Relaxed structures from a DFT study of interstitial H near the interface of Si3N4 on the polar faces of GaN

They can include metastable forms and reference structures, such as a clean host or a free molecule. Learned potentials proposed many of the starting structures, and made any amorphous part.

A periodic cell (Ga75H22N146Si50, net moment 1 μB), relaxed in HSE06:
293
Lattice="11.4786 0 0 -0.4415 11.4701 0 -0.2932 -0.2245 23.9293" pbc="T T T"
H 7.219 10.25 0.008
N 10.146 1.204 0.436
N 9.14 4.35 0.703
N 4.277 11.056 0.739
N 6.963 1.932 0.807
N 3.824 2.696 0.826
N 0.739 3.531 0.845
N 6.102 4.96 0.762
N -0.076 6.492 0.778
N 10.509 9.581 0.839
N 1.66 0.388 0.856
N 3.006 5.761 0.904
N 5.232 8.053 0.898
N 2.125 8.815 0.939
N 8.273 7.325 0.954
N 7.391 10.369 0.995
Ga 8.707 2.454 1.25
Ga 9.208 10.936 1.31
Ga 6.501 0.235 1.432
Ga 3.353 0.873 1.431
Ga 0.387 1.646 1.353
Ga 5.67 3.147 1.408
Ga 4.714 6.239 1.42
Ga 10.085 7.802 1.448
Ga 0.805 10.149 1.433
Ga 2.556 4.054 1.475
Ga 10.892 4.766 1.51
Ga 7.815 5.526 1.474
Ga 1.726 6.989 1.457
Ga 3.884 9.315 1.491
Ga 6.966 8.586 1.563
N 0.333 1.712 3.336
N 8.769 2.472 3.271
N 9.192 10.912 3.296
N 6.506 0.166 3.388
N 3.454 0.921 3.388
N 5.632 3.236 3.366
N 2.545 3.97 3.416
N 10.932 4.773 3.411
N 7.85 5.519 3.393
N 4.789 6.291 3.389
N 1.661 7.053 3.418
N 10.07 7.82 3.382
N 3.886 9.341 3.414
N 0.783 10.101 3.399
N 6.975 8.586 3.466
Ga 6.986 1.964 3.949
Ga 1.663 0.429 3.986
Ga 10.068 1.209 3.988
Ga 3.881 2.704 4.022
Ga 0.784 3.467 4.022
Ga 9.17 4.226 4.011
Ga 6.075 5.003 4.022
Ga 3.004 5.771 4
Ga 8.312 7.306 4.041
Ga 2.099 8.84 4.035
Ga 10.499 9.629 4.001
Ga 7.43 10.403 4.002
Ga 4.32 11.133 4.049
Ga -0.087 6.559 4.051
Ga 5.201 8.061 4.058
N 6.987 1.964 5.922
N 1.671 0.44 5.958
N 10.073 1.204 5.953
N 3.885 2.72 5.972
N 0.793 3.485 5.97
N 9.187 4.25 5.953
N 6.093 5.011 5.961
N 3.006 5.779 5.958
N -0.091 6.557 5.989
N 8.315 7.322 5.974
N 5.205 8.075 5.99
N 2.112 8.856 5.979
N 10.505 9.631 5.952
N 7.433 10.395 5.953
N 4.324 11.14 5.992
Ga 6.539 0.189 6.591
Ga 3.429 0.945 6.614
Ga 0.361 1.707 6.623
Ga 8.74 2.466 6.585
Ga 5.655 3.222 6.584
Ga 2.562 3.998 6.601
Ga 10.958 4.761 6.596
Ga 7.858 5.531 6.57
Ga 4.766 6.28 6.598
Ga 1.694 7.063 6.591
Ga 10.079 7.859 6.604
Ga 6.98 8.609 6.575
Ga 3.877 9.353 6.607
Ga 0.791 10.135 6.616
Ga 9.192 10.895 6.608
N 8.743 2.482 8.534
N 5.655 3.224 8.534
N 10.977 4.774 8.544
N 7.862 5.552 8.501
N 4.777 6.276 8.541
N 1.705 7.074 8.529
N 10.092 7.892 8.549
N 6.982 8.619 8.515
N 3.882 9.345 8.543
N 6.534 0.183 8.551
N 3.434 0.952 8.566
N 0.374 1.713 8.59
N 2.567 4.003 8.555
N 0.803 10.137 8.582
N 9.197 10.9 8.564
Ga 9.189 4.287 9.118
Ga -0.067 6.588 9.122
Ga 8.317 7.343 9.108
Ga 5.222 8.07 9.129
Ga 10.072 1.217 9.185
Ga 6.979 1.967 9.178
Ga 3.888 2.734 9.204
Ga 0.822 3.499 9.229
Ga 6.113 5.003 9.152
Ga 3.003 5.787 9.185
Ga 2.122 8.847 9.201
Ga 7.428 10.388 9.179
Ga 4.307 11.13 9.164
Ga 1.695 0.431 9.268
Ga 10.532 9.671 9.266
N 9.188 4.336 11.039
N -0.067 6.63 11.038
N 8.331 7.371 11.019
N 10.056 1.242 11.12
N 6.986 1.957 11.144
N 6.132 4.977 11.101
N 3.001 5.798 11.127
N 5.242 8.039 11.062
N 7.422 10.392 11.146
N 4.274 11.087 11.099
N 1.711 0.425 11.243
N 3.893 2.746 11.153
N 0.824 3.522 11.222
N 2.142 8.828 11.152
N 10.545 9.742 11.29
Ga 10.954 4.861 11.623
Ga 6.469 0.155 11.699
Ga 8.767 2.561 11.681
Ga 7.863 5.619 11.701
Ga 4.791 6.247 11.691
Ga 10.08 7.896 11.693
Ga 6.993 8.583 11.685
Ga 3.927 9.276 11.721
Ga 3.483 0.955 11.847
Ga 0.346 1.707 11.828
Ga 5.659 3.211 11.759
Ga 1.671 7.05 11.783
Ga 9.123 11 11.844
Ga 2.605 4.045 11.891
Ga 0.922 10.101 11.969
H 3.741 1.113 13.428
H 0.198 1.514 13.371
N 6.109 0.021 13.535
N 8.948 2.96 13.529
N 10.794 5.204 13.548
N 8.084 5.779 13.615
N 5.015 6.103 13.587
N 9.987 7.83 13.585
N 6.987 8.283 13.576
N 1.397 7.151 13.701
N 4.067 8.687 13.706
N 2.968 4.265 13.758
N 9.036 0.013 13.906
N 5.586 3.135 13.854
N 1.567 9.838 13.901
H -0.015 4.549 13.977
H 6.558 3.387 14.065
Si 9.158 4.58 14.054
Si 8.405 7.42 14.126
H 4.276 9.62 14.087
Si -0.228 6.847 14.199
Si 5.503 7.61 14.171
Si 4.562 4.646 14.337
H 0.441 2.67 14.421
Si 2.386 8.361 14.428
H 9.331 10.991 14.461
Si 5.619 1.351 14.567
Si 6.976 11.194 14.587
Si 8.847 1.726 14.688
N 0.554 3.412 15.116
Si 2.187 3.901 15.217
Si 0.896 10.645 15.179
N 7.271 1.383 15.263
N 1.528 0.849 15.461
N 10.681 10.672 15.639
N 9.209 4.329 15.721
N 3.383 2.761 15.825
N 8.489 7.863 15.835
N 4.678 0.498 15.889
N 10.105 1.843 15.886
N -0.412 6.769 15.928
N 5.721 7.654 15.883
N 6.636 10.193 15.898
Si 10.616 3.461 16.142
N 4.716 4.849 16.069
N 2.834 8.092 16.112
Si -0.085 0.825 16.254
Si 3.024 1.205 16.262
H 9.051 5.119 16.328
N 1.973 5.262 16.308
Si 7.064 8.603 16.412
N 1.317 10.093 16.795
Si 9.836 7.587 16.862
Si 4.399 7.951 16.859
Si 5.333 10.908 16.876
H 6.425 2.094 17.041
Si 4.536 3.365 16.97
Si 0.496 5.723 17.015
Si 3.44 5.415 17.155
Si -0.328 10.215 17.253
N 4.311 9.618 17.435
Si 2.584 9.283 17.456
N -0.384 4.216 17.572
N 5.697 2.381 17.699
N 2.565 1.414 17.902
H 6.886 6.076 17.853
N 10.364 8.917 17.909
N -0.117 0.325 17.971
N 6.891 0.152 18.149
N 9.473 6.463 18.09
N 4.026 6.733 18.071
N 7.127 8.794 18.125
N 3.494 4.046 18.181
H 2.025 0.673 18.321
N 0.67 6.747 18.366
H 8.799 2.189 18.696
Si 8.012 6.019 18.805
Si 2.674 2.78 18.935
Si 7.414 10.387 18.851
Si 10.128 3.931 19.044
Si 5.929 1.302 19.122
N 9.721 2.241 19.117
N 2.206 8.972 19.143
Si 10.704 6.58 19.328
Si 10.41 0.697 19.405
N 8.414 4.451 19.355
Si 1.73 7.346 19.549
N 9.029 10.675 19.474
Si 10.174 9.299 19.62
Si 6.562 8.151 19.691
Si 4.32 6.307 19.799
N 5.007 -0.043 19.916
N 1.339 3.108 20.007
N 11.004 5.055 20.045
N 3.854 2.315 20.074
N 5.456 4.929 20.158
N 7.576 6.905 20.236
N 4.95 7.942 20.218
N 6.427 2.501 20.338
N 2.579 5.974 20.265
N 6.678 9.782 20.288
Si 7.145 4.061 20.427
N 10.028 7.772 20.353
N 2.165 0.355 20.474
N 0.047 9.894 20.53
Si 1.77 10.082 20.477
Si 4.922 3.384 20.733
Si 1.143 4.763 20.665
Si 3.799 0.757 20.762
Si 4.821 9.763 20.754
Si 1.156 1.636 21.048
N 11.025 0.943 21.13
H -0.299 10.694 21.073
Si 8.756 7.392 21.468
N 3.168 9.878 21.588
H 0.049 8.303 21.848
Si 7.293 10.11 21.893
N 8.385 0.298 22.116
H 1.417 7.465 22.142
N 7.354 4.291 22.173
N 8.252 8.774 22.293
H 7.577 0.848 22.423
N 4.076 0.935 22.447
N 4.517 3.633 22.391
N 0.728 4.913 22.382
N 9.497 6.022 22.441
N 5.548 10.155 22.363
Si 9.825 1.256 22.495
N 1.682 2.338 22.539
N 10.124 3.037 22.523
N 0.492 7.668 22.502
H 5.491 6.11 22.567
Si 8.943 4.371 22.864
Si 5.781 4.71 22.942
Si -0.302 6.225 22.936
Si 4.054 10.814 22.915
Si 3.43 2.402 23.033
Si 0.376 3.382 23.05
H 10.182 9.308 23.75
H 4.982 7.878 23.81
H 7.97 7.232 23.872
H 1.755 8.559 23.852

A periodic cell (Ga75H22N146Si50, charge -1), relaxed in HSE06:
293
Lattice="11.4786 0 0 -0.4415 11.4701 0 -0.2932 -0.2245 23.9293" pbc="T T T"
H 7.21 10.328 0.031
N 10.156 1.245 0.449
N 0.011 6.643 0.558
N 9.172 4.417 0.694
N 6.989 1.98 0.826
N 6.119 4.997 0.76
N 2.159 8.872 0.838
N 10.53 9.648 0.791
N 4.305 11.118 0.801
N 1.681 0.446 0.867
N 3.832 2.737 0.852
N 0.747 3.582 0.853
N 3.043 5.791 0.892
N 8.294 7.37 0.932
N 5.254 8.094 0.899
N 7.409 10.418 1.016
Ga 8.736 2.51 1.255
Ga 9.223 10.985 1.315
Ga 0.394 1.693 1.364
Ga 5.686 3.19 1.411
Ga 10.935 4.89 1.426
Ga 4.743 6.275 1.415
Ga 1.767 7.045 1.368
Ga 10.122 7.853 1.357
Ga 0.833 10.195 1.393
Ga 6.527 0.288 1.466
Ga 3.37 0.922 1.46
Ga 2.569 4.098 1.474
Ga 7.832 5.574 1.456
Ga 3.909 9.358 1.492
Ga 6.99 8.629 1.559
N 0.346 1.746 3.342
N 8.792 2.509 3.275
N 10.957 4.838 3.345
N 10.096 7.852 3.317
N 9.213 10.943 3.298
N 6.529 0.202 3.414
N 3.468 0.955 3.41
N 5.647 3.267 3.372
N 2.56 4.005 3.414
N 7.867 5.554 3.377
N 4.809 6.322 3.386
N 1.681 7.096 3.355
N 3.902 9.371 3.412
N 0.806 10.127 3.365
N 6.995 8.618 3.463
Ga 1.675 0.456 3.986
Ga 10.084 1.239 3.996
Ga 7.007 2.003 3.962
Ga 3.895 2.74 4.031
Ga 0.793 3.512 4
Ga 9.201 4.271 3.984
Ga 6.095 5.034 4.021
Ga 3.015 5.811 3.978
Ga -0.062 6.605 4.019
Ga 8.342 7.337 4.017
Ga 2.114 8.866 4.021
Ga 10.521 9.651 3.978
Ga 7.451 10.431 4.011
Ga 5.222 8.088 4.056
Ga 4.337 11.163 4.059
N 7.002 1.983 5.932
N 9.206 4.268 5.933
N 3.015 5.799 5.941
N 10.52 9.642 5.934
N 1.682 0.453 5.958
N 10.086 1.217 5.959
N 3.897 2.738 5.978
N 0.802 3.504 5.953
N 6.111 5.026 5.959
N -0.076 6.576 5.962
N 8.336 7.337 5.954
N 5.223 8.091 5.987
N 2.124 8.87 5.965
N 7.45 10.409 5.959
N 4.339 11.156 5.998
Ga 6.556 0.203 6.601
Ga 3.44 0.96 6.622
Ga 0.374 1.724 6.626
Ga 8.757 2.486 6.591
Ga 5.668 3.238 6.595
Ga 2.57 4.016 6.598
Ga 10.971 4.779 6.59
Ga 7.878 5.546 6.567
Ga 4.778 6.292 6.592
Ga 1.705 7.078 6.588
Ga 10.094 7.873 6.601
Ga 7.001 8.619 6.576
Ga 3.89 9.366 6.607
Ga 0.801 10.145 6.616
Ga 9.21 10.904 6.618
N 8.755 2.48 8.54
N 5.663 3.222 8.542
N 10.983 4.767 8.535
N 7.876 5.549 8.5
N 4.787 6.269 8.53
N 1.709 7.069 8.523
N 10.099 7.891 8.544
N 6.999 8.615 8.513
N 3.891 9.344 8.539
N 6.548 0.181 8.559
N 3.442 0.951 8.572
N 0.385 1.712 8.593
N 2.572 4 8.551
N 0.807 10.132 8.577
N 9.21 10.892 8.575
Ga 9.198 4.283 9.137
Ga -0.069 6.58 9.122
Ga 8.328 7.337 9.128
Ga 5.236 8.064 9.123
Ga 10.084 1.21 9.199
Ga 6.989 1.965 9.195
Ga 3.893 2.734 9.22
Ga 0.829 3.497 9.243
Ga 6.125 5.002 9.161
Ga 3.013 5.782 9.187
Ga 2.129 8.844 9.204
Ga 7.439 10.381 9.2
Ga 4.319 11.128 9.175
Ga 1.703 0.42 9.28
Ga 10.544 9.66 9.293
N -0.089 6.598 11.028
N 8.336 7.346 11.038
N 5.258 8.017 11.039
N 10.065 1.213 11.136
N 9.191 4.31 11.058
N 6.14 4.96 11.106
N 3.008 5.778 11.121
N 2.146 8.805 11.141
N 4.286 11.076 11.103
N 1.714 0.39 11.245
N 6.992 1.944 11.158
N 3.894 2.735 11.169
N 0.826 3.502 11.235
N 7.425 10.372 11.169
N 10.556 9.71 11.319
Ga 6.472 0.142 11.731
Ga 8.776 2.533 11.706
Ga 10.954 4.838 11.659
Ga 7.867 5.594 11.736
Ga 4.798 6.238 11.7
Ga 10.082 7.865 11.738
Ga 6.991 8.555 11.715
Ga 3.94 9.253 11.71
Ga 0.36 1.676 11.843
Ga 5.662 3.197 11.783
Ga 1.65 7.02 11.754
Ga 3.48 0.934 11.863
Ga 2.605 4.037 11.922
Ga 9.132 10.968 11.872
Ga 0.948 10.063 12.028
H 3.671 1.073 13.434
H 0.241 1.454 13.386
N 6.124 0.048 13.571
N 8.986 2.897 13.553
N 10.791 5.151 13.593
N 5.029 6.084 13.583
N 1.343 7.072 13.635
N 9.969 7.768 13.627
N 6.98 8.238 13.595
N 4.091 8.67 13.621
N 8.084 5.717 13.655
N 2.946 4.269 13.791
N 5.589 3.129 13.881
N 1.61 9.724 13.926
N 9.046 -0.042 13.951
H -0.013 4.492 14.008
H 6.555 3.408 14.086
Si 9.167 4.519 14.093
H 4.222 9.592 14.055
Si 8.381 7.374 14.167
Si 5.471 7.6 14.212
Si -0.232 6.8 14.251
Si 4.543 4.654 14.356
Si 2.433 8.189 14.377
H 0.466 2.575 14.461
H 9.334 10.912 14.489
Si 5.66 1.367 14.63
Si 6.974 11.175 14.635
Si 8.892 1.678 14.735
N 0.572 3.322 15.147
N 7.309 1.37 15.316
Si 2.173 3.887 15.265
Si 1.002 10.443 15.29
N 1.606 0.668 15.553
N 10.757 10.539 15.68
N 3.403 2.76 15.832
N 9.23 4.232 15.753
N 4.692 0.504 15.936
N 10.168 1.748 15.925
N 2.947 7.644 15.852
N 5.672 7.678 15.919
N 8.449 7.836 15.87
N 6.606 10.179 15.942
N -0.415 6.759 16.008
N 4.694 4.868 16.076
Si 10.657 3.387 16.19
Si -0.032 0.689 16.279
Si 3.045 1.214 16.303
H 9.059 5.006 16.38
N 1.888 5.18 16.403
Si 7.013 8.574 16.453
Si 4.24 7.951 16.821
Si 9.788 7.557 16.902
N 1.347 9.714 16.869
Si 5.287 10.871 16.912
Si 4.514 3.409 17.006
H 6.378 2.083 17.093
Si 3.404 5.507 17.115
Si 0.476 5.742 17.157
Si -0.276 10.066 17.292
N 4.221 9.573 17.45
N 11.063 4.195 17.622
N 5.657 2.39 17.747
N 2.451 1.535 17.887
H 6.798 6.044 17.857
N -0.064 0.209 18.012
N 10.281 8.877 17.963
N 9.39 6.404 18.097
N 4.009 6.752 18.104
Si 2.586 9.719 18.053
N 6.821 0.128 18.193
N 3.492 4.107 18.202
N 7.077 8.78 18.168
H 1.81 0.847 18.259
H 8.809 2.099 18.574
N 0.599 6.741 18.605
H 2.597 11.046 18.605
Si 7.92 5.98 18.81
Si 2.662 2.839 18.939
Si 7.358 10.369 18.89
N 9.69 2.18 19.074
Si 10.064 3.88 19.052
Si 5.881 1.296 19.171
Si 10.403 0.657 19.399
N 8.35 4.41 19.353
Si 10.558 6.51 19.378
N 2.103 8.866 19.525
N 8.975 10.677 19.501
Si 6.487 8.133 19.72
Si 10.101 9.297 19.654
Si 4.245 6.292 19.79
N 4.987 -0.055 20.01
N 1.314 3.071 20.012
Si 1.588 7.271 19.966
N 3.824 2.307 20.083
N 10.912 4.975 20.092
N 5.423 4.919 20.185
N 2.548 5.873 20.312
N 7.487 6.864 20.254
N 9.888 7.769 20.328
N 4.883 7.943 20.288
N 6.637 9.76 20.335
N 6.387 2.487 20.391
Si 7.099 4.05 20.447
N 2.129 0.343 20.601
Si 1.114 4.689 20.638
N -0.068 9.906 20.668
Si 1.687 10.089 20.717
Si 3.769 0.765 20.82
Si 4.884 3.383 20.757
Si 4.782 9.745 20.849
N 10.987 0.968 21.138
Si 1.129 1.638 21.081
H -0.445 10.727 21.151
Si 8.679 7.376 21.472
H 0.121 8.225 21.523
N 0.668 7.367 21.584
N 3.144 9.914 21.767
Si 7.269 10.1 21.924
N 8.375 0.287 22.158
N 7.351 4.311 22.186
N 0.751 4.849 22.348
N 8.2 8.746 22.335
N 4.493 3.663 22.414
N 9.523 6.034 22.381
N 5.547 10.171 22.436
H 7.568 0.83 22.479
N 4.094 0.982 22.494
Si 9.806 1.272 22.497
N 10.11 3.045 22.54
N 1.667 2.331 22.571
H 5.487 6.143 22.57
Si -0.194 6.248 22.66
Si 8.955 4.406 22.846
Si 5.772 4.741 22.933
Si 4.069 10.869 22.982
Si 3.418 2.434 23.06
Si 0.365 3.373 23.061
H 1.927 8.649 23.748
H 10.165 9.401 23.702
H 5 7.924 23.811
H 7.957 7.306 23.852

A periodic cell (Ga75H21N146Si50), relaxed in r2SCAN:
292
Lattice="11.4786 0 0 -0.4415 11.4701 0 -0.2932 -0.2245 23.9293" pbc="T T T"
H 7.215 10.251 0.009
N 10.153 1.201 0.438
N 9.159 4.35 0.709
N 4.287 11.049 0.749
N 1.669 0.383 0.838
N 6.973 1.928 0.793
N 3.838 2.683 0.838
N 6.119 4.949 0.776
N -0.049 6.502 0.756
N 10.515 9.578 0.817
N 0.75 3.519 0.858
N 3.028 5.74 0.902
N 8.283 7.318 0.949
N 5.243 8.041 0.887
N 2.127 8.794 0.862
N 7.399 10.366 0.996
Ga 8.718 2.456 1.249
Ga 9.22 10.929 1.302
Ga 6.51 0.232 1.434
Ga 3.356 0.86 1.436
Ga 0.396 1.637 1.355
Ga 5.681 3.135 1.418
Ga 4.725 6.23 1.422
Ga 1.74 6.982 1.419
Ga 10.111 7.792 1.42
Ga 0.824 10.126 1.385
Ga 2.565 4.044 1.481
Ga 10.917 4.787 1.499
Ga 7.835 5.522 1.48
Ga 3.871 9.291 1.456
Ga 6.974 8.579 1.554
N 0.338 1.705 3.338
N 8.772 2.47 3.272
N 9.197 10.908 3.29
N 6.511 0.164 3.389
N 3.457 0.916 3.391
N 5.637 3.231 3.373
N 2.551 3.963 3.423
N 10.94 4.771 3.408
N 7.857 5.517 3.398
N 4.796 6.286 3.392
N 1.671 7.048 3.402
N 10.075 7.817 3.367
N 3.886 9.334 3.391
N 0.792 10.092 3.371
N 6.978 8.583 3.46
Ga 1.664 0.416 3.978
Ga 10.072 1.204 3.984
Ga 6.992 1.961 3.954
Ga 3.884 2.698 4.025
Ga 0.787 3.463 4.018
Ga 9.18 4.225 4.007
Ga 6.081 5.001 4.023
Ga 3.007 5.77 3.992
Ga -0.078 6.56 4.037
Ga 8.32 7.307 4.032
Ga 5.202 8.06 4.047
Ga 2.102 8.832 4.017
Ga 10.509 9.623 3.982
Ga 7.436 10.399 3.995
Ga 4.322 11.121 4.038
N 6.986 1.964 5.927
N 10.506 9.631 5.942
N 1.67 0.438 5.955
N 10.072 1.204 5.952
N 3.885 2.719 5.976
N 0.793 3.484 5.97
N 9.187 4.251 5.954
N 6.093 5.011 5.965
N 3.005 5.779 5.957
N -0.091 6.559 5.983
N 8.315 7.324 5.97
N 5.204 8.076 5.985
N 2.111 8.856 5.97
N 7.432 10.395 5.95
N 4.323 11.138 5.987
Ga 6.537 0.188 6.586
Ga 3.427 0.943 6.608
Ga 0.36 1.706 6.618
Ga 8.74 2.467 6.584
Ga 5.654 3.222 6.586
Ga 2.561 4 6.599
Ga 10.958 4.764 6.591
Ga 7.859 5.533 6.567
Ga 4.764 6.282 6.593
Ga 1.693 7.065 6.584
Ga 10.079 7.86 6.596
Ga 6.978 8.609 6.569
Ga 3.874 9.353 6.6
Ga 0.79 10.133 6.608
Ga 9.192 10.894 6.601
N 8.737 2.486 8.536
N 5.649 3.229 8.539
N 10.972 4.779 8.544
N 7.856 5.558 8.503
N 4.771 6.281 8.542
N 1.699 7.079 8.527
N 10.085 7.897 8.546
N 6.974 8.622 8.513
N 3.875 9.35 8.542
N 6.527 0.187 8.552
N 3.427 0.958 8.565
N 0.368 1.717 8.591
N 2.56 4.008 8.558
N 0.797 10.143 8.581
N 9.19 10.903 8.562
Ga 9.183 4.292 9.116
Ga -0.075 6.595 9.119
Ga 8.31 7.349 9.108
Ga 5.215 8.075 9.127
Ga 10.066 1.22 9.183
Ga 6.973 1.971 9.179
Ga 3.881 2.74 9.203
Ga 0.814 3.504 9.228
Ga 6.106 5.01 9.15
Ga 2.995 5.793 9.183
Ga 2.115 8.853 9.197
Ga 7.422 10.39 9.176
Ga 4.299 11.135 9.159
Ga 1.689 0.438 9.266
Ga 10.525 9.675 9.26
N 9.175 4.344 11.04
N -0.081 6.641 11.039
N 8.318 7.382 11.025
N 10.044 1.248 11.122
N 6.119 4.989 11.105
N 2.989 5.806 11.13
N 5.229 8.048 11.066
N 7.41 10.396 11.147
N 4.259 11.099 11.097
N 1.702 0.44 11.248
N 6.974 1.965 11.151
N 3.882 2.756 11.159
N 0.81 3.529 11.228
N 2.129 8.839 11.153
N 10.534 9.75 11.29
Ga 10.941 4.871 11.623
Ga 6.457 0.159 11.695
Ga 8.755 2.569 11.681
Ga 7.851 5.627 11.698
Ga 4.776 6.258 11.694
Ga 10.067 7.907 11.698
Ga 6.976 8.591 11.694
Ga 3.914 9.289 11.716
Ga 3.474 0.968 11.849
Ga 0.331 1.715 11.834
Ga 5.649 3.224 11.762
Ga 1.657 7.059 11.779
Ga 9.111 11.005 11.844
Ga 2.59 4.054 11.892
Ga 0.905 10.115 11.961
H 3.768 1.138 13.432
H 0.175 1.521 13.371
N 6.086 0.002 13.529
N 8.93 2.967 13.533
N 10.771 5.22 13.549
N 8.057 5.787 13.617
N 4.987 6.119 13.598
N 9.966 7.845 13.596
N 6.959 8.293 13.594
N 1.379 7.167 13.7
N 4.044 8.705 13.717
N 2.949 4.271 13.764
N 9.017 0.011 13.901
N 5.57 3.156 13.867
N 1.543 9.869 13.896
H -0.035 4.561 13.974
H 6.545 3.404 14.075
Si 9.133 4.589 14.059
Si 8.381 7.426 14.132
H 4.258 9.648 14.082
Si -0.244 6.86 14.205
Si 5.471 7.624 14.187
Si 4.542 4.664 14.348
H 0.395 2.683 14.402
Si 2.352 8.393 14.417
H 9.318 10.989 14.456
Si 5.586 1.343 14.551
Si 6.957 11.181 14.58
Si 8.819 1.724 14.683
N 0.518 3.417 15.106
Si 2.154 3.891 15.209
Si 0.868 10.683 15.168
N 7.243 1.377 15.254
N 1.503 0.884 15.451
N 10.654 10.691 15.631
N 9.183 4.349 15.729
N 3.373 2.776 15.836
N 8.458 7.843 15.849
N 4.657 0.5 15.891
N 10.065 1.853 15.894
N -0.418 6.781 15.939
N 5.668 7.647 15.922
N 6.612 10.181 15.896
Si 10.584 3.468 16.148
N 4.696 4.885 16.1
N 2.771 8.151 16.11
Si -0.116 0.847 16.257
Si 3.002 1.218 16.265
H 9.025 5.143 16.334
N 1.94 5.258 16.299
Si 7.038 8.594 16.433
Si 4.319 8 16.837
N 1.291 10.156 16.802
Si 9.821 7.591 16.868
Si 5.328 10.925 16.877
H 6.439 2.12 17.041
Si 4.538 3.373 16.982
Si 0.47 5.718 17.025
Si 3.388 5.386 17.16
Si -0.359 10.236 17.249
N 4.288 9.645 17.448
Si 2.555 9.371 17.469
N 11.088 4.205 17.578
N 5.709 2.398 17.703
N 2.552 1.414 17.909
H 6.923 6.062 17.869
N 10.362 8.918 17.898
N -0.144 0.342 17.967
N 6.899 0.152 18.144
N 9.508 6.456 18.1
N 3.748 6.795 18.133
N 7.121 8.787 18.137
N 3.488 4.041 18.194
H 2.005 0.676 18.327
N 0.723 6.727 18.404
H 8.836 2.193 18.642
Si 8.046 6.012 18.829
Si 7.414 10.384 18.86
Si 2.677 2.77 18.958
Si 5.937 1.297 19.127
N 9.72 2.237 19.144
Si 10.155 3.92 19.077
Si 2.173 7.205 19.131
N 2.207 8.935 19.145
Si 10.405 0.693 19.422
N 8.441 4.443 19.374
Si 10.737 6.578 19.351
N 9.026 10.669 19.477
Si 10.176 9.292 19.62
Si 6.59 8.133 19.712
N 5.025 -0.054 19.913
N 1.361 3.104 20.034
Si 4.367 6.246 19.975
N 3.888 2.286 20.06
N -0.437 5.055 20.052
N 5.477 4.894 20.166
N 4.977 7.892 20.235
N 6.46 2.475 20.35
N 2.603 5.97 20.284
N 7.608 6.897 20.253
N 10.048 7.769 20.337
N 6.682 9.769 20.298
N 2.174 0.323 20.489
Si 7.195 4.021 20.457
N 0.042 9.915 20.483
Si 1.764 10.025 20.513
Si 1.17 4.775 20.716
Si 3.806 0.725 20.769
Si 4.95 3.341 20.753
Si 4.844 9.771 20.773
H -0.298 10.716 21.03
N 11.03 0.937 21.134
Si 1.169 1.613 21.065
Si 8.812 7.381 21.494
N 3.199 9.877 21.583
Si 7.315 10.107 21.906
H 0.079 8.409 22.017
N 8.39 0.302 22.113
N 7.375 4.276 22.19
N 0.627 7.613 22.308
N 8.282 8.777 22.288
N 4.098 0.927 22.449
N 4.534 3.618 22.398
N 0.765 4.888 22.404
N 9.536 6.013 22.433
N 5.568 10.151 22.38
H 7.583 0.841 22.45
Si 9.831 1.259 22.501
N 10.139 3.034 22.523
N 1.696 2.311 22.555
H 5.509 6.089 22.573
Si 8.98 4.387 22.871
Si -0.199 6.311 22.874
Si 4.068 10.806 22.93
Si 3.439 2.385 23.048
Si 5.802 4.691 22.965
Si 0.395 3.375 23.063
H 10.182 9.293 23.725
H 4.988 7.855 23.796
H 1.722 8.435 23.761
H 7.973 7.211 23.864
